Relaxed structures from a DFT study of As on Ge's site next to Ga on Ge's site in Ge (Fd-3m); at the measured lattice

They can include metastable forms, forms that only their symmetry keeps from distorting, and reference structures, such as a clean host or a free molecule. Many lattices were held, and may come from another functional. Learned potentials proposed many of the starting structures, and made any amorphous part.

A supercell with the defect (1 As, 1 Ga and 214 Ge atoms), relaxed in r2SCAN:
216
Lattice="-16.9712 0.0001 0 -0.0001 16.9732 0 0 0 -16.9735" pbc="T T T"
Ge -16.271 0.698 -16.272
Ge -10.611 0.706 -16.265
Ge -4.951 0.706 -16.262
Ge -13.437 3.533 -16.265
Ge -7.779 3.536 -16.264
Ge -2.122 3.533 -16.266
Ge -16.26 6.365 -16.261
Ge -10.608 6.364 -16.263
Ge -4.952 6.375 -16.274
Ge -13.437 9.193 -16.262
Ge -7.769 9.192 -16.274
Ge -2.098 9.194 -16.259
Ge -16.271 12.003 -16.272
Ge -10.61 12.022 -16.265
Ge -4.95 12.047 -16.259
Ge -13.445 14.845 -16.272
Ge -2.141 14.845 -16.272
Ge -7.779 14.856 -16.261
Ge -12.022 2.121 -14.852
Ge -6.362 2.123 -14.852
Ge -0.705 2.119 -14.854
Ge -14.848 4.949 -14.851
Ge -9.191 4.952 -14.852
Ge -3.532 4.958 -14.859
Ge -12.02 7.782 -14.852
Ge -6.359 7.785 -14.852
Ge -14.846 10.615 -14.851
Ge -9.185 10.612 -14.859
Ge -3.531 10.613 -14.866
Ge -12.024 13.439 -14.854
Ge -0.709 13.436 -14.87
Ge -14.851 16.264 -14.856
Ge -9.194 16.268 -14.851
Ge -3.53 16.27 -14.851
Ge -0.707 7.77 -14.841
Ge -6.374 13.438 -14.841
Ge -13.439 0.704 -13.439
Ge -7.779 0.707 -13.436
Ge -2.123 0.711 -13.433
Ge -16.264 3.533 -13.437
Ge -10.608 3.535 -13.437
Ge -4.949 3.54 -13.441
Ge -13.436 6.365 -13.436
Ge -7.777 6.366 -13.439
Ge -2.119 6.357 -13.429
Ge -16.261 9.194 -13.439
Ge -10.603 9.194 -13.44
Ge -4.943 9.202 -13.443
Ge -13.432 12.021 -13.433
Ge -7.787 12.025 -13.429
Ge -2.119 12.025 -13.447
Ge -16.271 14.845 -13.447
Ge -10.61 14.851 -13.437
Ge -4.951 14.854 -13.439
Ge -14.848 2.121 -12.025
Ge -9.192 2.122 -12.024
Ge -3.535 2.127 -12.02
Ge -0.705 4.946 -12.02
Ge -12.021 4.951 -12.024
Ge -6.363 4.952 -12.026
Ge -14.848 7.782 -12.023
Ge -9.191 7.781 -12.026
Ge -3.534 7.782 -12.028
Ge -12.016 10.61 -12.02
Ge -6.362 10.61 -12.028
Ge -0.705 10.613 -12.031
Ge -14.849 13.44 -12.029
Ge -9.197 13.44 -12.019
Ge -3.532 13.44 -12.031
Ge -12.022 16.267 -12.025
Ge -6.362 16.268 -12.023
Ge -0.704 16.267 -12.029
Ge -16.264 0.706 -10.61
Ge -10.608 0.706 -10.608
Ge -4.95 0.703 -10.604
Ge -13.437 3.535 -10.608
Ge -7.779 3.535 -10.609
Ge -2.122 3.539 -10.605
Ge -16.263 6.365 -10.608
Ge -10.608 6.365 -10.609
Ge -4.949 6.365 -10.613
Ge -13.44 9.194 -10.604
Ge -7.779 9.195 -10.613
Ge -2.119 9.195 -10.615
Ge -16.263 12.023 -10.612
Ge -10.604 12.023 -10.605
Ge -4.949 12.026 -10.615
Ge -13.437 14.852 -10.61
Ge -7.779 14.853 -10.608
Ge -2.121 14.852 -10.612
Ge -12.021 2.122 -9.194
Ge -6.363 2.121 -9.195
Ge -0.705 2.127 -9.2
Ge -9.194 4.949 -9.196
Ge -14.849 4.952 -9.194
Ge -3.537 4.954 -9.193
Ge -12.022 7.781 -9.195
Ge -6.369 7.775 -9.204
Ge -0.706 7.783 -9.197
Ge -14.854 10.612 -9.189
Ge -9.19 10.607 -9.193
Ge -3.532 10.612 -9.205
Ge -12.016 13.44 -9.2
Ge -6.361 13.438 -9.197
Ge -0.698 13.446 -9.201
Ge -14.847 16.269 -9.197
Ge -9.191 16.267 -9.194
Ge -3.532 16.261 -9.189
Ge -13.436 0.707 -7.778
Ge -7.778 0.705 -7.777
Ge -2.12 0.715 -7.787
Ge -16.263 3.536 -7.778
Ge -10.609 3.534 -7.778
Ge -4.95 3.533 -7.78
Ge -13.438 6.366 -7.777
Ge -7.781 6.362 -7.782
Ge -2.117 6.364 -7.78
Ge -16.273 9.192 -7.77
Ge -10.611 9.194 -7.78
Ge -4.952 9.192 -7.796
Ge -13.428 12.025 -7.787
Ge -7.779 12.028 -7.78
Ge -2.118 12.026 -7.792
Ge -4.952 14.843 -7.77
Ge -16.26 14.856 -7.778
Ge -10.608 14.852 -7.778
Ge -14.849 2.123 -6.364
Ge -9.193 2.12 -6.365
Ge -3.535 2.12 -6.366
Ge -6.369 4.944 -6.371
Ge -0.706 4.95 -6.363
Ge -12.023 4.951 -6.365
Ge -14.848 7.785 -6.362
Ge -9.2 7.774 -6.371
Ge -3.552 7.772 -6.374
Ge -12.023 10.609 -6.366
Ge -6.372 10.592 -6.374
Ge -0.703 10.633 -6.361
Ge -14.838 13.437 -6.376
Ge -9.194 13.438 -6.363
Ge -3.512 13.441 -6.361
Ge -12.02 16.267 -6.364
Ge -6.359 16.268 -6.362
Ge -0.707 16.278 -6.376
Ge -4.953 6.348 -4.951
Ge -16.274 6.375 -4.951
Ge -7.795 9.191 -4.951
Ge -2.119 9.176 -4.97
Ge -16.256 12.045 -4.95
Ge -4.968 12.025 -4.97
Ge -7.768 14.842 -4.952
Ge -2.1 14.859 -4.95
Ge -16.262 0.705 -4.949
Ge -10.604 0.702 -4.948
Ge -4.944 0.703 -4.944
Ge -13.441 3.539 -4.948
Ge -7.78 3.532 -4.949
Ge -2.119 3.529 -4.949
Ge -10.611 6.363 -4.949
Ge -13.44 9.2 -4.944
Ge -10.614 12.025 -4.949
Ge -13.438 14.853 -4.949
Ge -6.373 7.77 -3.552
Ge -12.019 2.124 -3.537
Ge -6.364 2.119 -3.537
Ge -0.707 2.116 -3.534
Ge -3.534 4.941 -3.535
Ge -14.856 4.957 -3.535
Ge -9.192 4.951 -3.538
Ge -12.024 7.78 -3.537
Ge -0.705 7.786 -3.514
Ge -14.86 10.611 -3.535
Ge -9.202 10.61 -3.534
As -3.528 10.616 -3.53
Ge -12.027 13.438 -3.533
Ge -6.357 13.44 -3.514
Ge -0.717 13.428 -3.544
Ge -14.848 16.268 -3.531
Ge -9.186 16.259 -3.535
Ge -3.534 16.256 -3.535
Ge -13.434 0.709 -2.122
Ge -7.789 0.714 -2.119
Ge -2.121 0.697 -2.119
Ge -16.265 3.532 -2.121
Ge -10.607 3.536 -2.121
Ge -4.951 3.529 -2.118
Ge -13.428 6.355 -2.119
Ge -7.782 6.362 -2.115
Ge -2.121 6.353 -2.119
Ge -16.256 9.192 -2.098
Ge -10.615 9.193 -2.118
Ge -4.969 9.174 -2.119
Ge -13.446 12.023 -2.119
Ge -7.791 12.024 -2.119
Ga -2.082 12.061 -2.084
Ge -16.272 14.844 -2.139
Ge -10.611 14.851 -2.12
Ge -4.952 14.86 -2.099
Ge -14.85 2.119 -0.707
Ge -9.198 2.127 -0.705
Ge -3.532 2.116 -0.707
Ge -12.016 4.946 -0.705
Ge -6.361 4.95 -0.707
Ge -0.7 4.948 -0.702
Ge -14.836 7.769 -0.708
Ge -9.194 7.782 -0.707
Ge -3.512 7.786 -0.706
Ge -12.027 10.612 -0.707
Ge -6.358 10.632 -0.706
Ge -0.715 10.603 -0.721
Ge -14.866 13.435 -0.71
Ge -9.196 13.445 -0.702
Ge -3.54 13.429 -0.722
Ge -0.709 16.25 -0.71
Ge -12.025 16.266 -0.707
Ge -6.375 16.279 -0.709

A supercell with the defect (1 Ga and 215 Ge atoms, charge -1), relaxed in r2SCAN:
216
Lattice="-16.9712 0.0001 0 -0.0001 16.9732 0 0 0 -16.9735" pbc="T T T"
Ge -16.267 0.702 -16.266
Ge -10.605 0.709 -16.265
Ge -4.949 0.705 -16.265
Ge -13.438 3.537 -16.265
Ge -7.781 3.534 -16.266
Ge -2.12 3.54 -16.267
Ge -16.266 6.38 -16.267
Ge -10.609 6.366 -16.265
Ge -4.954 6.361 -16.273
Ge -13.452 9.194 -16.267
Ge -7.775 9.195 -16.268
Ge -2.105 9.21 -16.283
Ge -16.281 12.006 -16.278
Ge -10.612 12.02 -16.266
Ge -4.935 12.021 -16.267
Ge -7.778 14.849 -16.265
Ge -2.121 14.835 -16.267
Ge -13.432 14.855 -16.271
Ge -12.022 2.123 -14.852
Ge -6.362 2.123 -14.853
Ge -0.706 2.123 -14.854
Ge -14.855 4.958 -14.858
Ge -9.192 4.953 -14.853
Ge -3.534 4.955 -14.853
Ge -12.027 7.786 -14.858
Ge -6.36 7.781 -14.853
Ge -0.727 7.785 -14.857
Ge -14.851 10.631 -14.855
Ge -9.192 10.609 -14.854
Ge -3.53 10.589 -14.857
Ge -12.024 13.438 -14.852
Ge -6.357 13.432 -14.858
Ge -0.685 13.436 -14.855
Ge -14.849 16.264 -14.852
Ge -9.192 16.266 -14.852
Ge -3.53 16.26 -14.858
Ge -16.266 9.195 -13.453
Ge -2.121 12.021 -13.452
Ge -13.438 0.706 -13.438
Ge -7.778 0.706 -13.438
Ge -2.122 0.705 -13.438
Ge -16.265 3.537 -13.438
Ge -10.608 3.537 -13.438
Ge -4.948 3.537 -13.439
Ge -13.439 6.367 -13.439
Ge -7.778 6.367 -13.439
Ge -2.115 6.361 -13.433
Ge -10.609 9.193 -13.438
Ge -4.954 9.2 -13.434
Ge -13.431 12.016 -13.43
Ge -7.777 12.022 -13.438
Ge -10.608 14.849 -13.438
Ge -4.948 14.848 -13.439
Ge -16.271 14.856 -13.43
Ge -14.85 2.123 -12.024
Ge -9.192 2.123 -12.024
Ge -3.534 2.123 -12.025
Ge -0.708 4.948 -12.02
Ge -12.023 4.954 -12.026
Ge -6.362 4.953 -12.025
Ge -14.855 7.786 -12.03
Ge -9.192 7.781 -12.025
Ge -3.534 7.781 -12.028
Ge -12.015 10.61 -12.018
Ge -6.367 10.608 -12.02
Ge -0.706 10.61 -12.034
Ge -14.849 13.438 -12.025
Ge -9.192 13.437 -12.025
Ge -3.53 13.432 -12.03
Ge -12.022 16.265 -12.024
Ge -6.362 16.265 -12.026
Ge -0.706 16.272 -12.018
Ge -16.265 0.709 -10.604
Ge -10.608 0.706 -10.608
Ge -4.95 0.706 -10.609
Ge -13.437 3.536 -10.609
Ge -7.778 3.537 -10.609
Ge -2.122 3.534 -10.606
Ge -16.265 6.366 -10.61
Ge -10.609 6.365 -10.609
Ge -4.948 6.367 -10.609
Ge -13.438 9.193 -10.609
Ge -7.781 9.194 -10.606
Ge -2.12 9.195 -10.612
Ge -16.267 12.02 -10.611
Ge -10.605 12.022 -10.604
Ge -4.949 12.022 -10.61
Ge -13.438 14.849 -10.607
Ge -2.123 14.849 -10.609
Ge -7.779 14.85 -10.609
Ge -12.022 2.122 -9.194
Ge -6.363 2.123 -9.195
Ge -0.707 2.122 -9.195
Ge -14.85 4.952 -9.195
Ge -9.192 4.952 -9.195
Ge -3.534 4.953 -9.195
Ge -12.022 7.78 -9.195
Ge -6.362 7.781 -9.195
Ge -0.706 7.782 -9.195
Ge -14.851 10.608 -9.194
Ge -9.192 10.608 -9.195
Ge -3.533 10.609 -9.195
Ge -12.023 13.436 -9.193
Ge -6.363 13.437 -9.195
Ge -0.707 13.436 -9.194
Ge -14.851 16.264 -9.193
Ge -9.193 16.265 -9.194
Ge -3.535 16.266 -9.195
Ge -13.438 0.704 -7.777
Ge -7.779 0.706 -7.778
Ge -2.122 0.709 -7.781
Ge -16.265 3.532 -7.781
Ge -10.608 3.536 -7.778
Ge -4.95 3.537 -7.778
Ge -13.438 6.365 -7.778
Ge -7.778 6.365 -7.778
Ge -2.122 6.366 -7.777
Ge -16.267 9.194 -7.775
Ge -10.606 9.193 -7.781
Ge -4.949 9.193 -7.778
Ge -13.439 12.021 -7.775
Ge -7.783 12.022 -7.781
Ge -2.121 12.02 -7.775
Ge -16.266 14.848 -7.775
Ge -10.61 14.849 -7.777
Ge -4.95 14.849 -7.778
Ge -14.851 2.12 -6.363
Ge -9.193 2.122 -6.364
Ge -3.535 2.123 -6.365
Ge -0.705 4.946 -6.371
Ge -12.022 4.952 -6.364
Ge -6.361 4.954 -6.364
Ge -14.849 7.779 -6.363
Ge -9.192 7.78 -6.365
Ge -3.529 7.786 -6.36
Ge -12.017 10.606 -6.369
Ge -6.369 10.61 -6.371
Ge -0.707 10.608 -6.356
Ge -14.857 13.43 -6.357
Ge -9.194 13.436 -6.363
Ge -3.536 13.438 -6.363
Ge -12.025 16.263 -6.362
Ge -6.363 16.265 -6.364
Ge -0.71 16.27 -6.369
Ge -16.271 6.358 -4.955
Ge -13.432 9.199 -4.954
Ge -4.957 12.016 -4.955
Ge -2.117 14.855 -4.954
Ge -16.266 0.703 -4.947
Ge -10.61 0.705 -4.949
Ge -4.95 0.706 -4.949
Ge -13.438 3.535 -4.948
Ge -7.778 3.536 -4.949
Ge -2.123 3.537 -4.948
Ge -10.608 6.365 -4.948
Ge -4.948 6.367 -4.947
Ge -7.778 9.193 -4.948
Ge -2.121 9.194 -4.934
Ge -16.268 12.019 -4.933
Ge -10.611 12.021 -4.947
Ge -13.441 14.846 -4.945
Ge -7.78 14.849 -4.948
Ge -12.023 2.121 -3.535
Ge -6.363 2.123 -3.536
Ge -0.707 2.122 -3.535
Ge -14.849 4.953 -3.537
Ge -9.192 4.952 -3.536
Ge -3.53 4.958 -3.531
Ge -12.024 7.779 -3.537
Ge -6.357 7.786 -3.531
Ge -0.685 7.782 -3.535
Ge -14.854 10.586 -3.532
Ge -9.193 10.609 -3.535
Ge -3.533 10.63 -3.535
Ge -12.029 13.43 -3.529
Ge -6.362 13.438 -3.537
Ge -0.729 13.433 -3.532
Ge -14.857 16.258 -3.529
Ge -9.194 16.265 -3.535
Ge -3.536 16.264 -3.537
Ge -13.439 0.703 -2.12
Ge -7.783 0.709 -2.121
Ge -2.121 0.702 -2.119
Ge -16.267 3.539 -2.119
Ge -10.605 3.532 -2.121
Ge -4.949 3.537 -2.121
Ge -13.431 6.358 -2.115
Ge -7.777 6.366 -2.121
Ge -2.121 6.38 -2.12
Ge -16.281 9.206 -2.104
Ge -10.612 9.194 -2.119
Ge -4.935 9.195 -2.12
Ge -13.453 12.019 -2.118
Ge -7.776 12.02 -2.119
Ge -2.11 12.006 -2.105
Ge -16.268 14.834 -2.118
Ge -10.611 14.848 -2.12
Ge -4.957 14.856 -2.115
Ge -14.851 2.122 -0.707
Ge -9.192 2.122 -0.707
Ge -3.533 2.123 -0.708
Ge -12.015 4.946 -0.709
Ge -6.367 4.948 -0.706
Ge -0.706 4.961 -0.708
Ge -14.851 7.783 -0.729
Ge -9.192 7.782 -0.708
Ge -3.53 7.785 -0.688
Ge -12.03 10.609 -0.707
Ge -6.354 10.61 -0.708
Ga -0.704 10.612 -0.71
Ge -14.854 13.433 -0.685
Ge -9.193 13.436 -0.707
Ge -3.533 13.436 -0.729
Ge -12.017 16.271 -0.705
Ge -6.369 16.272 -0.709
Ge -0.707 16.257 -0.707
